Relaxed structures from a DFT study of CH3C(CH3)OH adsorbed on Mo(110)

They can include metastable forms and reference structures, such as a clean host or a free molecule. Learned potentials proposed many of the starting structures, and made any amorphous part.

A slab (C3H7Mo64O), relaxed in rev-vdW-DF2 with the first 32 atoms held:
75
Lattice="10.9074 0 0 -3.6358 10.2836 0 0 0 25" pbc="T T F"
Mo 0 0 6
Mo 2.727 0 6
Mo 5.454 0 6
Mo 8.181 0 6
Mo -0.909 2.571 6
Mo 1.818 2.571 6
Mo 4.545 2.571 6
Mo 7.272 2.571 6
Mo -1.818 5.142 6
Mo 0.909 5.142 6
Mo 3.636 5.142 6
Mo 6.363 5.142 6
Mo -2.727 7.713 6
Mo 0 7.713 6
Mo 2.727 7.713 6
Mo 5.454 7.713 6
Mo 0.909 1.285 8.226
Mo 3.636 1.285 8.226
Mo 6.363 1.285 8.226
Mo 9.089 1.285 8.226
Mo 0 3.856 8.226
Mo 2.727 3.856 8.226
Mo 5.454 3.856 8.226
Mo 8.181 3.856 8.226
Mo -0.909 6.427 8.226
Mo 1.818 6.427 8.226
Mo 4.545 6.427 8.226
Mo 7.272 6.427 8.226
Mo -1.818 8.998 8.226
Mo 0.909 8.998 8.226
Mo 3.636 8.998 8.226
Mo 6.363 8.998 8.226
Mo 2.727 -0.001 10.455
Mo 5.452 0.003 10.466
Mo 1.811 2.581 10.459
Mo 4.542 2.571 10.458
Mo 7.279 2.569 10.472
Mo 9.983 2.581 10.487
Mo -1.806 5.133 10.475
Mo 0.917 5.143 10.452
Mo 3.636 5.145 10.453
Mo 6.375 5.133 10.461
Mo -2.726 7.711 10.456
Mo -0.003 7.709 10.467
Mo 2.728 7.716 10.467
Mo 5.453 7.713 10.455
Mo 4.548 10.282 10.467
Mo 7.265 10.282 10.456
Mo 0.952 1.25 12.563
Mo 3.628 1.281 12.615
Mo 6.319 1.261 12.582
Mo 5.423 3.843 12.573
Mo 2.723 3.855 12.595
Mo 1.836 6.437 12.602
Mo 4.544 6.427 12.597
Mo 7.274 6.442 12.563
Mo -0.899 6.452 12.579
Mo -1.821 8.998 12.609
Mo 0.905 8.997 12.605
Mo 3.639 8.989 12.605
Mo 6.363 8.999 12.584
Mo 9.098 1.272 12.653
Mo 8.182 3.811 12.73
Mo 0.035 3.864 12.663
H 7.478 4.612 14.499
C 9.106 3.052 14.692
H 9.651 0.892 14.832
O -0.444 3.639 14.849
H 0.178 2.96 15.186
C 8.105 4.023 15.274
C 9.087 1.696 15.377
H 8.06 1.346 15.538
H 8.604 4.817 15.847
H 7.34 3.52 15.881
H 9.592 1.758 16.363

A slab (C3H7Mo64O), relaxed in rev-vdW-DF2 with the first 32 atoms held:
75
Lattice="10.9074 0 0 -3.6358 10.2836 0 0 0 25" pbc="T T F"
Mo 0 0 6
Mo 2.727 0 6
Mo 5.454 0 6
Mo 8.181 0 6
Mo -0.909 2.571 6
Mo 1.818 2.571 6
Mo 4.545 2.571 6
Mo 7.272 2.571 6
Mo -1.818 5.142 6
Mo 0.909 5.142 6
Mo 3.636 5.142 6
Mo 6.363 5.142 6
Mo -2.727 7.713 6
Mo 0 7.713 6
Mo 2.727 7.713 6
Mo 5.454 7.713 6
Mo 0.909 1.285 8.226
Mo 3.636 1.285 8.226
Mo 6.363 1.285 8.226
Mo 9.089 1.285 8.226
Mo 0 3.856 8.226
Mo 2.727 3.856 8.226
Mo 5.454 3.856 8.226
Mo 8.181 3.856 8.226
Mo -0.909 6.427 8.226
Mo 1.818 6.427 8.226
Mo 4.545 6.427 8.226
Mo 7.272 6.427 8.226
Mo -1.818 8.998 8.226
Mo 0.909 8.998 8.226
Mo 3.636 8.998 8.226
Mo 6.363 8.998 8.226
Mo 4.529 2.54 10.417
Mo 0.001 0.005 10.464
Mo 8.178 0.001 10.452
Mo 1.818 2.573 10.465
Mo 7.257 2.578 10.466
Mo 9.99 2.579 10.461
Mo 0.913 5.143 10.46
Mo 3.652 5.125 10.478
Mo 6.361 5.144 10.482
Mo 9.086 5.148 10.464
Mo -2.718 7.719 10.457
Mo 0 7.71 10.466
Mo 2.735 7.704 10.457
Mo 5.454 7.707 10.473
Mo -0.915 10.276 10.466
Mo 1.82 10.28 10.459
Mo 0.918 1.29 12.601
Mo 3.633 1.276 12.593
Mo 6.348 1.294 12.593
Mo 9.084 1.291 12.601
Mo 8.22 3.832 12.63
Mo 0.003 3.87 12.596
Mo 2.731 3.851 12.594
Mo -0.93 6.438 12.601
Mo 1.849 6.42 12.6
Mo 7.304 6.413 12.612
Mo -1.808 9.006 12.614
Mo 0.912 8.994 12.593
Mo 3.659 9.001 12.608
Mo 6.375 9.054 12.576
Mo 5.468 3.816 12.668
Mo 4.514 6.504 12.651
O 5.844 6.076 14.445
C 5.717 4.578 14.786
H 7.917 4.382 14.88
H 5.792 6.67 15.233
H 3.605 4.834 15.283
C 7.001 4.189 15.491
C 4.536 4.448 15.729
H 6.982 3.122 15.75
H 4.378 3.386 15.97
H 7.152 4.773 16.424
H 4.718 4.987 16.684

A slab (C3H7Mo64O), relaxed in rev-vdW-DF2 with the first 32 atoms held:
75
Lattice="10.9074 0 0 -3.6358 10.2836 0 0 0 25" pbc="T T F"
Mo 0 0 6
Mo 2.727 0 6
Mo 5.454 0 6
Mo 8.181 0 6
Mo -0.909 2.571 6
Mo 1.818 2.571 6
Mo 4.545 2.571 6
Mo 7.272 2.571 6
Mo -1.818 5.142 6
Mo 0.909 5.142 6
Mo 3.636 5.142 6
Mo 6.363 5.142 6
Mo -2.727 7.713 6
Mo 0 7.713 6
Mo 2.727 7.713 6
Mo 5.454 7.713 6
Mo 0.909 1.285 8.226
Mo 3.636 1.285 8.226
Mo 6.363 1.285 8.226
Mo 9.089 1.285 8.226
Mo 0 3.856 8.226
Mo 2.727 3.856 8.226
Mo 5.454 3.856 8.226
Mo 8.181 3.856 8.226
Mo -0.909 6.427 8.226
Mo 1.818 6.427 8.226
Mo 4.545 6.427 8.226
Mo 7.272 6.427 8.226
Mo -1.818 8.998 8.226
Mo 0.909 8.998 8.226
Mo 3.636 8.998 8.226
Mo 6.363 8.998 8.226
Mo 0.001 0 10.453
Mo 5.437 0.011 10.482
Mo 8.178 0.003 10.459
Mo -0.906 2.57 10.461
Mo 1.831 2.561 10.461
Mo 4.545 2.579 10.454
Mo 7.274 2.571 10.465
Mo 0.91 5.142 10.463
Mo 3.635 5.143 10.456
Mo 6.363 5.144 10.464
Mo 9.087 5.139 10.467
Mo 0 7.704 10.453
Mo 2.713 7.721 10.464
Mo 5.449 7.714 10.457
Mo 8.178 7.711 10.464
Mo -0.898 10.272 10.467
Mo 0.921 1.27 12.591
Mo 6.391 1.297 12.608
Mo 9.104 1.288 12.591
Mo 2.753 3.837 12.595
Mo 0.003 3.857 12.597
Mo 5.449 3.894 12.583
Mo 8.194 3.868 12.605
Mo -0.913 6.403 12.609
Mo 1.803 6.434 12.589
Mo 4.541 6.431 12.602
Mo 7.273 6.427 12.604
Mo -1.85 8.973 12.563
Mo 3.665 8.987 12.583
Mo 6.356 9.004 12.602
Mo 3.637 1.294 12.702
Mo 0.926 8.978 12.686
C 4.281 0.648 14.8
H 6.491 0.981 14.756
O 0.868 9.434 14.836
H 0.077 9.001 15.218
H 2.194 0.458 15.442
C 5.569 1.223 15.36
H 5.497 2.312 15.471
C 3.129 0.951 15.753
H 2.931 2.032 15.786
H 5.812 0.774 16.343
H 3.386 0.619 16.78

A slab (C3H7Mo64O), relaxed in rev-vdW-DF2 with the first 32 atoms held:
75
Lattice="10.9074 0 0 -3.6358 10.2836 0 0 0 25" pbc="T T F"
Mo 0 0 6
Mo 2.727 0 6
Mo 5.454 0 6
Mo 8.181 0 6
Mo -0.909 2.571 6
Mo 1.818 2.571 6
Mo 4.545 2.571 6
Mo 7.272 2.571 6
Mo -1.818 5.142 6
Mo 0.909 5.142 6
Mo 3.636 5.142 6
Mo 6.363 5.142 6
Mo -2.727 7.713 6
Mo 0 7.713 6
Mo 2.727 7.713 6
Mo 5.454 7.713 6
Mo 0.909 1.285 8.226
Mo 3.636 1.285 8.226
Mo 6.363 1.285 8.226
Mo 9.089 1.285 8.226
Mo 0 3.856 8.226
Mo 2.727 3.856 8.226
Mo 5.454 3.856 8.226
Mo 8.181 3.856 8.226
Mo -0.909 6.427 8.226
Mo 1.818 6.427 8.226
Mo 4.545 6.427 8.226
Mo 7.272 6.427 8.226
Mo -1.818 8.998 8.226
Mo 0.909 8.998 8.226
Mo 3.636 8.998 8.226
Mo 6.363 8.998 8.226
Mo 2.725 0.002 10.454
Mo 5.45 0.003 10.46
Mo 1.804 2.576 10.472
Mo 4.532 2.58 10.459
Mo 7.269 2.571 10.458
Mo 9.99 2.57 10.453
Mo -1.806 5.132 10.461
Mo 0.925 5.128 10.484
Mo 3.645 5.145 10.452
Mo 6.365 5.14 10.457
Mo -2.724 7.71 10.458
Mo 0.004 7.712 10.457
Mo 2.726 7.714 10.466
Mo 5.457 7.714 10.465
Mo -3.636 10.282 10.467
Mo 4.543 10.28 10.468
Mo 0.901 1.246 12.57
Mo 3.623 1.29 12.593
Mo 6.359 1.289 12.595
Mo 9.063 1.272 12.6
Mo 8.198 3.845 12.594
Mo 5.433 3.875 12.593
Mo -0.926 6.444 12.584
Mo 4.581 6.438 12.584
Mo 7.278 6.425 12.602
Mo 1.818 6.452 12.606
Mo -1.812 8.992 12.602
Mo 0.903 9.008 12.591
Mo 3.64 9.01 12.605
Mo 6.359 8.995 12.604
Mo -0.041 3.872 12.682
Mo 2.747 3.857 12.7
O 0.525 3.757 14.799
C 1.959 4.188 14.814
H 1.47 6.367 14.794
H 2.562 2.173 15.412
C 2.009 5.586 15.398
H -0.013 4.243 15.458
H 3.045 5.914 15.55
C 2.688 3.216 15.739
H 3.765 3.44 15.764
H 1.493 5.63 16.384
H 2.292 3.303 16.772

A slab (C3H7Mo64O), relaxed in rev-vdW-DF2 with the first 32 atoms held:
75
Lattice="10.9074 0 0 -3.6358 10.2836 0 0 0 25" pbc="T T F"
Mo 0 0 6
Mo 2.727 0 6
Mo 5.454 0 6
Mo 8.181 0 6
Mo -0.909 2.571 6
Mo 1.818 2.571 6
Mo 4.545 2.571 6
Mo 7.272 2.571 6
Mo -1.818 5.142 6
Mo 0.909 5.142 6
Mo 3.636 5.142 6
Mo 6.363 5.142 6
Mo -2.727 7.713 6
Mo 0 7.713 6
Mo 2.727 7.713 6
Mo 5.454 7.713 6
Mo 0.909 1.285 8.226
Mo 3.636 1.285 8.226
Mo 6.363 1.285 8.226
Mo 9.089 1.285 8.226
Mo 0 3.856 8.226
Mo 2.727 3.856 8.226
Mo 5.454 3.856 8.226
Mo 8.181 3.856 8.226
Mo -0.909 6.427 8.226
Mo 1.818 6.427 8.226
Mo 4.545 6.427 8.226
Mo 7.272 6.427 8.226
Mo -1.818 8.998 8.226
Mo 0.909 8.998 8.226
Mo 3.636 8.998 8.226
Mo 6.363 8.998 8.226
Mo -0.001 0.001 10.456
Mo 5.438 0.012 10.482
Mo 8.168 0.01 10.464
Mo -0.909 2.57 10.463
Mo 1.832 2.561 10.461
Mo 4.559 2.564 10.467
Mo 7.279 2.573 10.453
Mo -1.816 5.146 10.467
Mo 0.911 5.139 10.461
Mo 3.636 5.141 10.452
Mo 6.364 5.145 10.464
Mo 0.001 7.711 10.465
Mo 2.723 7.714 10.459
Mo 5.451 7.716 10.457
Mo 8.179 7.712 10.464
Mo -0.917 10.28 10.454
Mo 0.936 1.267 12.595
Mo 9.078 1.298 12.589
Mo 0 3.853 12.597
Mo 2.746 3.851 12.592
Mo 5.467 3.895 12.562
Mo 8.202 3.869 12.609
Mo -0.915 6.412 12.604
Mo 1.822 6.412 12.591
Mo 4.538 6.432 12.602
Mo 7.273 6.426 12.604
Mo -1.855 8.99 12.584
Mo 0.907 8.968 12.608
Mo 3.656 8.976 12.582
Mo 6.358 9.001 12.601
Mo 3.628 1.281 12.703
Mo 6.389 1.277 12.687
C 4.449 0.894 14.802
O 5.935 1.19 14.834
H 1.25 8.987 14.754
H 6.08 2.078 15.219
H 3.919 2.922 15.445
C 0.71 9.77 15.36
H -0.339 9.469 15.473
H 2.695 1.69 15.797
C 3.779 1.875 15.758
H 1.217 9.691 16.342
H 4.184 1.748 16.784
